Relaxed surfaces of K2TeO4 (I4/mmm)

Miller indices refer to the conventional cell with roughly a = 4.0 Å, c = 13.2 Å. A slab's termination, or an adsorbate's site, needn't be the most stable one. Unless it was free, the lattice is the bulk crystal's, which may come from another functional.

A (001) slab (4 K, 8 O and 2 Te atoms), relaxed in r2SCAN:
14
Lattice="3.9595 0 0 0 3.9595 0 0 0 26.3999" pbc="T T F"
K 0 0 7.802
O 1.98 1.98 8.021
O 1.98 0 9.875
O 0 1.98 9.875
Te 1.98 1.98 9.874
O 1.98 1.98 11.73
K 0 0 11.976
K 1.98 1.98 14.424
O 0 0 14.67
Te 0 0 16.525
O 1.98 0 16.525
O 0 1.98 16.525
O 0 0 18.379
K 1.98 1.98 18.598
